Relaxed point defects in MgSe (Fm-3m)

Each is one defect in a periodic cell, named by the atoms that it adds and removes. Nearby atoms may have rearranged, and its site needn't be the most stable one. Unless it was free, the lattice is the bulk crystal's, which may come from another functional.

One Se vacancy (Mg27Se26, charge -2), relaxed in r2SCAN:
53
Lattice="-8.2086 0 8.2086 0 8.2086 8.2086 -8.2086 8.2086 0" pbc="T T T"
Mg -2.746 0.023 2.732
Se -2.692 2.736 2.732
Mg -2.744 5.443 2.731
Se -5.47 5.454 2.731
Se -8.168 8.179 2.724
Se -8.162 10.944 5.419
Mg -5.469 0.023 5.457
Se -5.471 2.735 5.513
Mg -2.737 2.734 5.467
Mg -5.47 5.443 5.458
Se -8.214 5.498 5.467
Se -2.721 5.459 5.481
Se -5.463 8.138 5.457
Se -10.936 8.217 5.476
Mg -8.187 8.219 5.452
Se -8.307 2.738 8.102
Mg -8.207 0.023 8.201
Se -10.942 5.498 8.196
Mg -8.208 5.456 8.201
Se -5.481 5.541 8.213
Se -13.686 8.178 8.243
Mg -10.959 8.219 8.223
Se -8.221 8.219 8.188
Mg -5.474 8.237 8.21
Se -2.729 8.182 8.201
Mg -8.206 10.944 8.203
Se -5.471 10.944 8.159
Mg -2.752 10.945 8.221
Mg -10.965 13.668 8.219
Se -8.216 13.671 8.191
Mg -5.472 13.656 8.213
Se -10.989 10.943 8.25
Mg -13.792 10.973 8.506
Mg -16.11 10.974 10.826
Se -8.198 5.541 10.93
Se -10.952 8.138 10.947
Mg -8.199 8.237 10.935
Se -5.472 8.226 10.939
Se -8.25 10.943 10.938
Mg -5.472 10.945 10.94
Mg -13.709 13.482 10.911
Se -10.984 13.709 10.945
Mg -8.196 13.656 10.935
Mg -13.65 8.426 10.968
Mg -11.251 10.914 11.054
Mg -13.568 10.915 13.378
Se -13.674 13.709 13.636
Mg -10.943 8.224 13.674
Se -8.207 8.181 13.68
Mg -8.191 10.944 13.658
Mg -16.399 13.668 13.653
Mg -10.943 13.657 13.676
Se -10.844 10.942 13.776

One Se vacancy (Mg27Se26, charge -1, atomic moments summing to 0.3 μB), relaxed in r2SCAN:
53
Lattice="-8.2086 0 8.2086 0 8.2086 8.2086 -8.2086 8.2086 0" pbc="T T T"
Mg -2.747 0.021 2.732
Se -2.701 2.735 2.736
Mg -2.749 5.448 2.735
Se -5.472 5.467 2.731
Se -8.181 8.196 2.725
Se -8.171 10.944 5.427
Mg -5.469 0.021 5.455
Se -5.468 2.736 5.502
Mg -2.741 2.736 5.462
Mg -5.468 5.45 5.454
Se -8.207 5.492 5.463
Se -2.729 5.465 5.476
Se -10.939 8.215 5.472
Mg -8.197 8.216 5.46
Se -5.464 8.17 5.463
Se -8.272 2.737 8.136
Mg -8.21 0.012 8.2
Se -10.946 5.492 8.203
Mg -8.207 5.462 8.2
Se -5.477 5.509 8.205
Mg -2.744 5.464 8.208
Se -13.685 8.196 8.226
Mg -10.95 8.217 8.212
Se -8.214 8.215 8.194
Mg -5.473 8.23 8.214
Se -2.735 8.187 8.205
Se -10.98 10.945 8.242
Mg -8.202 10.945 8.208
Se -5.475 10.944 8.168
Mg -2.747 10.943 8.217
Se -8.213 13.675 8.197
Mg -5.475 13.66 8.216
Mg -13.756 10.963 8.452
Se -8.202 5.509 10.932
Se -10.949 8.17 10.946
Mg -8.195 8.233 10.935
Se -5.471 8.213 10.939
Se -8.241 10.945 10.934
Mg -5.472 10.945 10.94
Mg -16.163 10.962 10.86
Mg -13.698 13.514 10.919
Se -10.97 13.691 10.943
Mg -8.194 13.659 10.935
Mg -13.661 8.383 10.958
Mg -11.198 10.925 11.018
Mg -13.603 10.924 13.429
Mg -8.202 5.463 13.667
Mg -10.943 8.217 13.677
Se -8.206 8.188 13.675
Se -10.878 10.942 13.742
Mg -8.195 10.944 13.662
Se -13.676 13.692 13.651
Mg -10.941 13.667 13.676

One interstitial Se atom (Mg27Se28, charge -2), relaxed in r2SCAN:
55
Lattice="-8.2086 0 8.2086 0 8.2086 8.2086 -8.2086 8.2086 0" pbc="T T T"
Mg -5.513 5.504 0.046
Mg -2.685 0.013 2.695
Se -2.745 2.751 2.744
Mg -8.152 5.504 2.693
Mg -5.503 8.119 2.704
Mg -8.21 10.899 2.711
Se -5.453 5.444 2.753
Se -8.215 8.221 2.758
Mg -8.21 8.21 5.448
Mg -5.514 0.021 5.523
Se -5.462 2.751 5.465
Se -8.194 5.472 5.473
Mg -5.496 5.476 5.511
Se -2.751 5.451 5.46
Mg -0.034 5.504 5.521
Mg -10.881 5.569 5.518
Se -10.945 8.227 5.471
Se -5.487 8.163 5.489
Mg -2.703 8.151 5.504
Mg -10.926 10.921 5.493
Se -8.221 10.936 5.483
Mg -5.509 10.884 5.489
Se -8.208 2.759 8.208
Se -10.946 5.471 8.213
Mg -8.211 5.45 8.205
Se -5.462 5.463 8.21
Mg -2.688 5.503 8.186
Mg -16.413 8.208 8.209
Se -13.656 8.223 8.203
Mg -10.968 8.21 8.208
Se -8.204 8.196 8.212
Mg -5.448 8.214 8.205
Se -2.757 8.219 8.209
Mg -13.704 10.9 8.213
Se -10.933 10.937 8.201
Se -5.484 10.937 8.215
Mg -2.709 10.907 8.214
Mg -8.208 10.97 8.209
Se -8.213 13.66 8.205
Se -10.598 13.962 10.644
Se -13.943 10.565 10.689
Mg -10.912 5.479 10.917
Mg -5.571 5.613 10.864
Se -10.928 8.169 10.931
Mg -10.925 10.902 10.916
Se -8.195 10.936 10.934
Mg -5.491 10.919 10.924
Se -8.217 5.465 10.952
Mg -8.214 8.216 10.968
Se -5.464 8.234 10.952
Se -12.354 12.413 12.286
Se -8.211 8.224 13.659
Mg -8.202 10.907 13.707
Se -10.687 10.62 13.936
Se -13.998 13.976 14.019

One interstitial Mg atom (Mg28Se27, charge +2), loosely relaxed in r2SCAN:
55
Lattice="-8.2086 0 8.2086 0 8.2086 8.2086 -8.2086 8.2086 0" pbc="T T T"
Mg -2.724 2.723 0.041
Mg -5.481 5.48 0.04
Mg -2.725 0.039 2.727
Se -2.738 2.742 2.739
Mg -0.039 2.723 2.725
Mg -8.17 5.481 2.727
Se -5.467 5.468 2.743
Se -8.209 8.204 2.74
Mg -5.484 8.167 2.725
Mg -5.452 2.757 2.755
Mg -2.756 5.452 2.756
Mg -5.481 0.041 5.483
Mg -8.169 2.722 5.485
Se -5.47 2.743 5.47
Mg -2.754 2.756 5.453
Se -8.163 5.465 5.473
Mg -5.453 5.453 5.456
Se -2.741 5.468 5.467
Mg -0.04 5.48 5.482
Mg -8.208 8.206 5.462
Se -5.466 8.159 5.469
Mg -2.723 8.166 5.485
Se -10.949 8.255 5.468
Se -8.253 10.95 5.463
Mg -10.678 5.74 5.739
Mg -5.741 10.669 5.743
Se -8.21 2.733 8.21
Mg -5.484 2.723 8.17
Mg -8.209 5.459 8.209
Se -5.472 5.467 8.168
Mg -2.726 5.481 8.17
Se -13.677 8.202 8.207
Mg -10.954 8.205 8.209
Se -8.208 8.209 8.208
Mg -5.46 8.206 8.209
Se -2.738 8.205 8.211
Se -10.954 10.949 8.161
Mg -8.207 10.953 8.209
Se -8.206 13.672 8.208
Mg -8.208 16.41 8.21
Se -10.946 5.466 8.254
Se -5.462 10.949 8.255
Mg -5.742 5.745 10.683
Mg -10.673 10.67 10.674
Se -8.253 5.466 10.945
Se -5.468 8.257 10.949
Se -13.713 10.909 10.912
Se -10.923 13.706 10.924
Se -10.95 8.159 10.952
Mg -8.21 8.207 10.956
Se -8.161 10.949 10.956
Mg -12.313 12.299 12.313
Se -8.206 8.203 13.679
Se -10.911 10.908 13.717
Se -13.704 13.708 13.7

One interstitial Mg atom (Mg28Se27, charge +1, atomic moments summing to 0.3 μB), loosely relaxed in r2SCAN:
55
Lattice="-8.2086 0 8.2086 0 8.2086 8.2086 -8.2086 8.2086 0" pbc="T T T"
Mg -2.73 2.726 0.014
Mg -5.48 5.479 0.031
Mg -2.728 0.012 2.731
Se -2.736 2.733 2.732
Mg -0.022 2.723 2.73
Mg -8.17 5.482 2.729
Se -5.464 5.463 2.742
Se -8.213 8.208 2.742
Mg -5.481 8.17 2.731
Mg -5.451 2.751 2.754
Mg -2.758 5.455 2.752
Mg -5.478 0.013 5.48
Mg -8.186 2.724 5.48
Se -5.472 2.733 5.478
Mg -2.758 2.751 5.456
Se -8.147 5.466 5.476
Mg -5.452 5.453 5.458
Se -2.743 5.464 5.469
Mg -0.037 5.48 5.481
Mg -8.211 8.205 5.461
Se -5.481 8.168 5.487
Mg -2.727 8.171 5.479
Se -10.947 8.267 5.47
Se -8.266 10.941 5.469
Mg -10.677 5.736 5.721
Mg -5.739 10.7 5.722
Se -8.208 2.73 8.209
Mg -5.478 2.726 8.196
Mg -8.208 5.459 8.209
Se -5.472 5.466 8.162
Mg -2.728 5.479 8.18
Se -13.676 8.21 8.205
Mg -10.957 8.205 8.205
Se -8.21 8.212 8.209
Mg -5.459 8.204 8.215
Se -2.738 8.21 8.213
Se -10.949 10.942 8.165
Mg -8.208 10.954 8.209
Se -8.207 13.671 8.209
Mg -8.207 16.408 8.21
Se -10.942 5.467 8.255
Se -5.468 10.94 8.252
Mg -5.741 5.736 10.697
Mg -10.676 10.699 10.692
Se -8.272 5.467 10.943
Se -10.934 8.169 10.934
Se -5.469 8.267 10.95
Se -13.71 10.873 10.938
Se -10.851 13.702 10.87
Mg -8.205 8.205 10.958
Se -8.152 10.941 10.951
Mg -12.314 12.378 12.307
Se -8.202 8.208 13.678
Se -10.919 10.879 13.688
Se -13.768 13.7 13.758

Se in place of one Mg atom (Mg26Se28, charge +2), relaxed in r2SCAN:
54
Lattice="-8.2086 0 8.2086 0 8.2086 8.2086 -8.2086 8.2086 0" pbc="T T T"
Mg -2.771 2.773 0.005
Mg -5.461 2.744 2.737
Se -2.731 2.734 2.732
Se -5.485 5.483 2.716
Mg -2.745 5.462 2.748
Se -8.224 8.215 2.655
Mg -0.004 2.777 2.772
Mg -8.198 2.769 5.433
Se -5.468 2.737 5.467
Mg -2.738 2.746 5.462
Se -8.202 5.49 5.487
Mg -5.453 5.464 5.454
Se -2.721 5.48 5.483
Se -10.918 8.207 5.492
Se -5.485 8.208 5.484
Se -8.202 10.927 5.484
Mg -8.203 8.211 5.559
Se -8.203 2.662 8.21
Mg -5.431 2.775 8.197
Se -10.924 5.491 8.206
Se -5.49 5.492 8.201
Mg -8.206 5.566 8.206
Se -13.747 8.213 8.186
Mg -10.857 8.21 8.208
Se -8.207 8.21 8.207
Mg -5.56 8.209 8.2
Se -2.664 8.205 8.221
Se -0.002 8.21 8.207
Se -10.924 10.926 8.208
Mg -8.207 10.859 8.202
Se -5.488 10.925 8.197
Mg -10.98 13.643 8.213
Se -8.21 13.745 8.198
Se -8.206 5.487 10.92
Se -10.93 8.211 10.926
Mg -8.209 8.205 10.863
Se -5.492 8.205 10.912
Se -13.694 10.936 10.925
Se -8.211 10.928 10.923
Mg -13.672 13.668 10.945
Se -10.947 13.683 10.94
Mg -13.643 8.213 10.976
Mg -2.777 8.207 10.982
Mg -10.962 10.957 10.956
Mg -8.219 13.646 10.974
Mg -10.976 8.206 13.642
Mg -5.431 8.207 13.633
Mg -16.406 13.645 13.637
Se -8.19 8.204 13.744
Se -10.928 10.931 13.692
Mg -13.663 10.955 13.657
Se -13.677 13.679 13.671
Mg -10.951 13.667 13.667
Mg -13.644 13.645 16.399

Se in place of one Mg atom (Mg26Se28, charge -2), loosely relaxed in r2SCAN:
54
Lattice="-8.2086 0 8.2086 0 8.2086 8.2086 -8.2086 8.2086 0" pbc="T T T"
Mg -5.505 5.497 0.009
Mg -5.454 2.725 2.736
Mg -2.7 5.431 2.733
Mg -5.549 8.2 2.652
Se -2.719 2.76 2.797
Se -5.439 5.484 2.763
Se -8.203 8.201 2.806
Mg -10.844 8.203 2.957
Mg -8.174 8.201 5.401
Se -5.409 2.757 5.474
Mg -10.904 5.412 5.503
Mg -5.454 5.435 5.5
Se -2.727 5.445 5.458
Se -8.177 5.465 5.456
Mg -13.544 8.203 5.546
Se -10.905 8.203 5.537
Se -5.464 8.201 5.5
Se -8.183 10.938 5.454
Mg -10.907 10.994 5.505
Mg -8.178 2.641 5.556
Se -1.265 8.199 7.13
Se -8.161 2.928 8.231
Se -10.953 5.45 8.226
Mg -8.191 5.469 8.218
Se -5.447 5.451 8.218
Mg -2.607 5.627 8.196
Se -13.617 8.203 8.207
Mg -11.028 8.205 8.239
Se -8.244 8.202 8.188
Mg -5.633 8.2 8.207
Mg -2.617 10.79 8.206
Mg -13.712 10.909 8.214
Mg -8.195 10.931 8.218
Se -10.953 10.953 8.223
Se -5.451 10.954 8.219
Se -8.16 13.468 8.229
Se -3.171 8.204 8.733
Se -10.917 8.204 10.93
Mg -8.192 8.199 10.85
Mg -16.401 10.905 10.894
Mg -10.909 10.978 10.936
Mg -13.661 13.676 10.946
Mg -8.188 13.705 10.893
Se -8.188 5.446 10.965
Se -5.48 8.201 10.978
Se -13.649 10.917 10.969
Se -8.188 10.951 10.967
Se -10.924 13.65 10.998
Se -7.834 8.198 13.369
Mg -11.089 8.202 13.492
Mg -13.667 10.967 13.709
Se -10.934 10.956 13.666
Se -13.616 13.647 13.685
Mg -16.388 13.756 13.762

Se in place of one Mg atom (Mg26Se28, charge -4), relaxed in r2SCAN:
54
Lattice="-8.2086 0 8.2086 0 8.2086 8.2086 -8.2086 8.2086 0" pbc="T T T"
Se -2.755 2.752 2.716
Se -5.467 5.469 2.74
Se -8.235 8.226 2.798
Mg -8.194 8.187 5.337
Se -8.203 5.514 5.438
Se -10.971 8.211 5.447
Se -5.485 8.205 5.434
Se -8.22 10.956 5.45
Se -5.491 2.752 5.453
Mg -10.888 5.419 5.528
Mg -5.502 5.488 5.509
Se -2.744 5.479 5.465
Mg -10.941 10.929 5.476
Mg -5.411 10.891 5.531
Mg -2.326 8.156 5.885
Se -8.327 8.286 8.091
Se -5.445 5.419 8.208
Se -10.978 5.512 8.215
Mg -2.709 5.534 8.228
Mg -8.244 5.688 8.172
Se -13.623 8.225 8.181
Mg -11.082 8.187 8.223
Mg -5.765 8.251 8.174
Mg -2.24 10.399 8.245
Mg -13.706 10.926 8.231
Se -10.966 10.956 8.198
Mg -8.193 11.043 8.225
Se -5.514 10.974 8.208
Se -8.225 13.572 8.191
Mg -5.524 13.718 8.204
Se -8.051 3.279 8.361
Se -3.37 8.051 8.381
Mg -8.241 8.252 10.654
Mg -10.907 5.489 10.916
Mg -5.493 5.489 10.924
Mg -13.735 8.21 10.89
Se -10.979 8.204 10.933
Mg -2.729 8.18 10.904
Mg -16.395 10.925 10.916
Mg -5.496 10.902 10.921
Se -8.21 10.974 10.905
Mg -8.212 13.718 10.893
Se -8.208 5.416 10.974
Se -5.425 8.199 10.993
Se -13.62 10.938 11.005
Mg -10.885 10.891 11.005
Se -10.945 13.61 11
Se -8.036 8.051 13.048
Mg -8.189 5.531 13.708
Mg -5.511 8.178 13.687
Se -13.623 13.608 13.681
Se -10.877 10.91 13.75
Mg -8.173 10.393 14.181
Se -8.757 8.586 15.878

Se in place of one Mg atom (Mg26Se28, charge -1, atomic moments summing to 0.7 μB), loosely relaxed in r2SCAN:
54
Lattice="-8.2086 0 8.2086 0 8.2086 8.2086 -8.2086 8.2086 0" pbc="T T T"
Mg -5.528 5.526 0.007
Mg -2.73 2.725 0.07
Mg -5.461 2.734 2.744
Mg -8.198 5.524 2.68
Mg -5.542 8.203 2.664
Se -2.727 2.775 2.81
Se -5.452 5.494 2.754
Mg -2.717 5.451 2.754
Se -8.195 8.204 2.819
Mg -10.844 8.204 2.942
Mg -2.852 8.192 5.338
Mg -8.164 8.201 5.412
Mg -8.135 2.722 5.478
Se -5.398 2.773 5.479
Mg -10.898 5.405 5.517
Se -8.186 5.461 5.454
Mg -5.453 5.452 5.489
Se -2.706 5.492 5.504
Se -10.89 8.201 5.53
Se -5.453 8.201 5.507
Se -8.186 10.943 5.455
Mg -10.9 10.994 5.515
Mg -13.491 8.204 5.562
Se -1.085 8.188 7.16
Se -8.225 2.846 8.191
Mg -8.227 5.446 8.19
Se -5.485 5.426 8.218
Se -10.963 5.46 8.231
Se -13.606 8.203 8.219
Mg -11.012 8.202 8.248
Se -8.237 8.203 8.179
Mg -5.603 8.201 8.211
Mg -13.74 10.881 8.217
Se -10.962 10.944 8.23
Mg -8.23 10.957 8.187
Se -5.489 10.98 8.219
Se -8.231 13.57 8.185
Mg -10.949 13.677 8.275
Se -3.078 8.203 8.681
Mg -8.198 8.201 10.819
Se -8.196 5.428 10.933
Mg -16.405 10.883 10.885
Se -8.197 10.979 10.93
Se -10.911 8.201 10.954
Se -5.466 8.202 10.953
Se -13.657 10.911 10.966
Mg -10.924 10.95 10.964
Se -10.934 13.628 11.02
Mg -13.669 13.67 10.954
Se -7.762 8.203 13.349
Mg -13.66 10.949 13.698
Se -10.908 10.9 13.719
Se -13.605 13.63 13.688
Mg -16.347 13.681 13.677

Mg in place of one Se atom (Mg28Se26, charge +4), relaxed in r2SCAN:
54
Lattice="-8.2086 0 8.2086 0 8.2086 8.2086 -8.2086 8.2086 0" pbc="T T T"
Mg -2.738 2.752 0.032
Se -2.768 2.72 2.723
Se -5.477 5.315 2.727
Mg -0.238 2.792 2.833
Mg -2.749 5.398 2.76
Mg -10.915 8.216 2.763
Se -8.099 8.289 2.781
Mg -5.649 7.696 3.166
Se -5.497 2.724 5.294
Mg -2.757 2.75 5.422
Mg -5.482 5.531 5.443
Mg -10.95 5.502 5.506
Se -8.181 5.469 5.513
Se -2.793 5.495 5.474
Mg -0.034 5.507 5.516
Se -10.951 8.237 5.462
Mg -8.254 8.219 5.545
Se -8.215 10.963 5.495
Mg -2.744 8.237 5.581
Se -5.483 8.303 5.608
Mg -5.493 10.985 5.747
Mg -5.578 3.353 7.622
Se -13.754 7.99 8.054
Mg -10.875 8.041 8.079
Mg -2.73 5.607 8.231
Mg -8.157 10.972 8.232
Se -8.265 13.647 8.239
Mg -5.488 13.611 8.203
Mg -8.208 16.405 8.213
Se -10.918 5.425 8.257
Mg -8.227 5.523 8.257
Se -5.478 5.716 8.287
Se -8.277 8.282 8.291
Mg -5.475 8.322 8.278
Se -2.673 8.293 8.274
Se -11.237 11.03 8.308
Se -5.459 10.964 8.283
Se -7.884 2.729 8.442
Mg -12.91 9.694 9.544
Se -8.145 10.933 10.936
Mg -5.454 10.915 10.909
Se -8.211 5.497 10.983
Mg -5.498 5.759 10.989
Mg -8.108 8.227 10.982
Se -5.44 8.29 10.97
Se -11.302 8.425 10.956
Se -10.996 13.687 10.976
Mg -8.236 13.679 10.962
Mg -10.604 11.105 11.134
Mg -5.495 8.205 13.642
Se -13.698 13.599 13.609
Se -8.268 8.242 13.653
Mg -8.211 10.945 13.676
Se -10.96 10.978 13.73

Mg in place of one Se atom (Mg28Se26, charge -2), loosely relaxed in r2SCAN:
54
Lattice="-8.2086 0 8.2086 0 8.2086 8.2086 -8.2086 8.2086 0" pbc="T T T"
Se -2.76 2.726 2.738
Se -5.476 5.441 2.726
Se -8.34 8.09 2.719
Mg -5.533 8.151 2.795
Mg -8.178 8.211 5.431
Se -8.148 10.934 5.4
Se -5.47 2.736 5.452
Se -2.717 5.441 5.473
Se -8.221 5.48 5.475
Mg -5.465 5.501 5.457
Mg -13.677 8.191 5.498
Se -10.94 8.234 5.491
Mg -2.747 8.209 5.461
Mg -10.911 10.94 5.503
Se -5.461 8.151 5.567
Se -8.333 2.739 8.078
Se -5.491 5.57 8.101
Mg -5.656 2.867 8.162
Se -10.953 5.49 8.2
Mg -8.212 5.472 8.21
Mg -2.765 5.472 8.227
Mg -16.397 8.217 8.222
Se -13.698 8.186 8.164
Se -8.246 8.23 8.194
Mg -5.488 8.222 8.205
Se -2.724 8.196 8.193
Mg -8.248 10.942 8.164
Mg -2.766 10.949 8.228
Se -5.485 10.96 8.201
Se -8.214 13.65 8.173
Mg -10.996 8.225 8.254
Se -11.009 10.953 8.261
Mg -8.274 2.644 10.755
Mg -10.921 5.479 10.942
Se -8.245 5.473 10.92
Mg -8.229 8.148 10.936
Se -5.486 8.205 10.938
Mg -13.726 10.844 10.909
Se -8.216 10.928 10.929
Mg -5.493 10.92 10.928
Mg -13.639 13.573 10.871
Se -10.879 13.723 10.948
Mg -8.234 13.658 10.923
Se -10.893 8.155 10.963
Mg -10.969 16.368 10.954
Mg -10.974 10.969 11.143
Mg -8.184 10.933 13.65
Mg -16.373 13.664 13.632
Se -8.214 8.183 13.682
Mg -13.477 10.919 13.662
Se -13.664 13.729 13.705
Mg -10.954 13.684 13.667
Se -10.817 10.946 13.804
Mg -13.691 13.73 16.376

Mg in place of one Se atom (Mg28Se26, charge +1, atomic moments summing to 0.3 μB), loosely relaxed in r2SCAN:
54
Lattice="-8.2086 0 8.2086 0 8.2086 8.2086 -8.2086 8.2086 0" pbc="T T T"
Mg -0.188 2.757 2.645
Se -2.759 2.739 2.728
Se -5.469 5.392 2.736
Mg -10.928 8.206 2.742
Se -8.164 8.226 2.727
Mg -5.456 7.924 2.756
Se -5.477 2.739 5.44
Se -8.149 10.949 5.411
Mg -8.217 2.739 5.482
Mg -10.931 5.475 5.488
Se -8.2 5.489 5.458
Mg -5.466 5.48 5.487
Se -2.731 5.456 5.476
Mg -13.674 8.205 5.488
Se -10.944 8.226 5.472
Mg -8.202 8.213 5.472
Se -5.455 8.205 5.451
Mg -2.717 8.205 5.492
Mg -10.927 10.946 5.489
Mg -5.378 10.933 5.649
Mg -5.568 2.76 8.004
Mg -10.934 2.74 8.198
Se -8.252 2.746 8.164
Se -10.956 5.49 8.217
Mg -8.224 5.483 8.191
Se -5.486 5.482 8.228
Mg -2.739 5.475 8.211
Mg -10.946 8.214 8.213
Se -8.211 8.231 8.206
Mg -5.474 8.207 8.192
Se -2.74 8.198 8.223
Se -5.464 10.946 8.228
Mg -8.223 10.951 8.191
Se -8.206 13.67 8.211
Se -13.689 8.224 8.25
Se -11.007 10.949 8.274
Mg -10.928 5.478 10.949
Se -8.184 5.478 10.931
Mg -5.486 5.747 10.932
Mg -8.22 8.206 10.942
Se -5.471 8.288 10.942
Mg -13.665 10.934 10.918
Mg -5.468 10.943 10.937
Mg -8.221 13.689 10.94
Se -10.967 8.207 10.962
Mg -10.743 10.933 11.044
Se -8.178 10.945 10.95
Se -10.983 13.671 10.956
Se -13.669 13.675 13.644
Mg -8.204 5.475 13.679
Se -8.193 8.198 13.675
Se -10.898 10.943 13.726
Mg -8.219 8.215 16.404
Mg -13.684 13.69 16.4

Mg in place of one Se atom (Mg28Se26, charge +3, atomic moments summing to 0.3 μB), loosely relaxed in r2SCAN:
54
Lattice="-8.2086 0 8.2086 0 8.2086 8.2086 -8.2086 8.2086 0" pbc="T T T"
Se -2.748 2.726 2.726
Se -5.456 5.334 2.722
Mg -8.208 5.481 2.743
Mg -0.173 2.753 2.754
Mg -2.735 5.429 2.756
Mg -10.952 8.223 2.766
Se -8.211 8.243 2.77
Mg -5.672 7.745 2.96
Se -5.475 2.73 5.315
Mg -2.743 2.758 5.438
Mg -8.221 2.747 5.481
Mg -10.955 5.529 5.523
Se -8.21 5.476 5.476
Mg -5.479 5.483 5.478
Se -2.763 5.484 5.477
Mg -0.029 5.502 5.504
Se -10.986 8.25 5.505
Mg -8.263 8.217 5.527
Se -5.507 8.242 5.498
Mg -2.754 8.23 5.542
Se -8.195 10.96 5.457
Mg -5.493 10.965 5.651
Mg -5.699 2.96 7.716
Mg -10.958 2.77 8.225
Se -8.219 2.777 8.25
Mg -8.258 5.524 8.222
Se -5.503 5.483 8.248
Mg -2.744 5.544 8.218
Mg -10.909 8.18 8.17
Mg -5.498 8.224 8.228
Se -2.757 8.236 8.236
Mg -0.066 8.228 8.227
Se -5.458 10.935 8.225
Mg -8.174 10.969 8.213
Mg -5.492 13.649 8.21
Se -8.212 13.693 8.235
Se -10.989 5.518 8.254
Se -8.243 8.25 8.258
Se -13.731 8.359 8.329
Se -11.065 10.994 8.321
Mg -12.789 10.07 10.03
Se -5.458 8.223 10.937
Se -8.058 10.933 10.945
Mg -5.395 10.877 10.868
Se -8.195 5.464 10.97
Mg -5.487 5.647 10.964
Mg -8.16 8.212 10.972
Se -11.094 8.37 10.989
Se -10.98 13.688 10.976
Mg -10.463 11.16 11.168
Mg -5.493 8.215 13.649
Se -8.223 8.244 13.694
Se -10.987 10.99 13.698
Se -13.701 13.674 13.669

Mg in place of one Se atom (Mg28Se26, charge -1, atomic moments summing to 0.3 μB), loosely relaxed in r2SCAN:
54
Lattice="-8.2086 0 8.2086 0 8.2086 8.2086 -8.2086 8.2086 0" pbc="T T T"
Se -2.736 2.726 2.726
Se -5.481 5.423 2.728
Mg -5.473 8.07 2.739
Se -8.233 8.159 2.71
Mg -8.181 8.215 5.434
Se -8.142 10.94 5.385
Se -5.481 2.726 5.476
Se -2.726 5.441 5.481
Se -8.209 5.486 5.456
Mg -5.467 5.482 5.488
Se -10.936 8.227 5.483
Se -5.458 8.153 5.484
Mg -2.737 8.208 5.473
Mg -10.909 10.938 5.508
Se -8.327 2.736 8.088
Mg -5.663 2.758 8.144
Se -10.959 5.488 8.206
Mg -8.222 5.468 8.191
Se -5.498 5.514 8.182
Mg -2.772 5.46 8.231
Se -13.706 8.16 8.186
Mg -10.985 8.219 8.237
Se -8.234 8.228 8.183
Mg -5.49 8.185 8.178
Se -2.746 8.185 8.208
Mg -8.257 10.94 8.158
Se -5.479 10.936 8.182
Mg -2.756 10.942 8.214
Se -8.229 13.651 8.185
Se -11.028 10.943 8.276
Mg -8.28 2.745 10.751
Mg -10.928 5.481 10.948
Se -8.234 5.509 10.915
Mg -5.484 5.517 10.929
Mg -8.238 8.182 10.928
Se -5.48 8.219 10.934
Mg -13.697 10.885 10.93
Se -8.232 10.936 10.938
Mg -5.486 10.921 10.931
Mg -8.242 13.689 10.924
Se -10.932 8.154 10.96
Se -10.939 13.715 10.958
Mg -10.931 16.389 10.951
Mg -10.91 10.942 11.131
Mg -16.39 13.665 13.642
Se -8.209 8.184 13.671
Mg -13.493 10.941 13.713
Mg -8.202 10.938 13.66
Se -13.666 13.717 13.685
Mg -10.943 13.675 13.68
Mg -13.675 16.389 13.699
Se -10.836 10.941 13.79
Mg -8.217 8.213 16.408
Mg -13.699 13.694 16.38
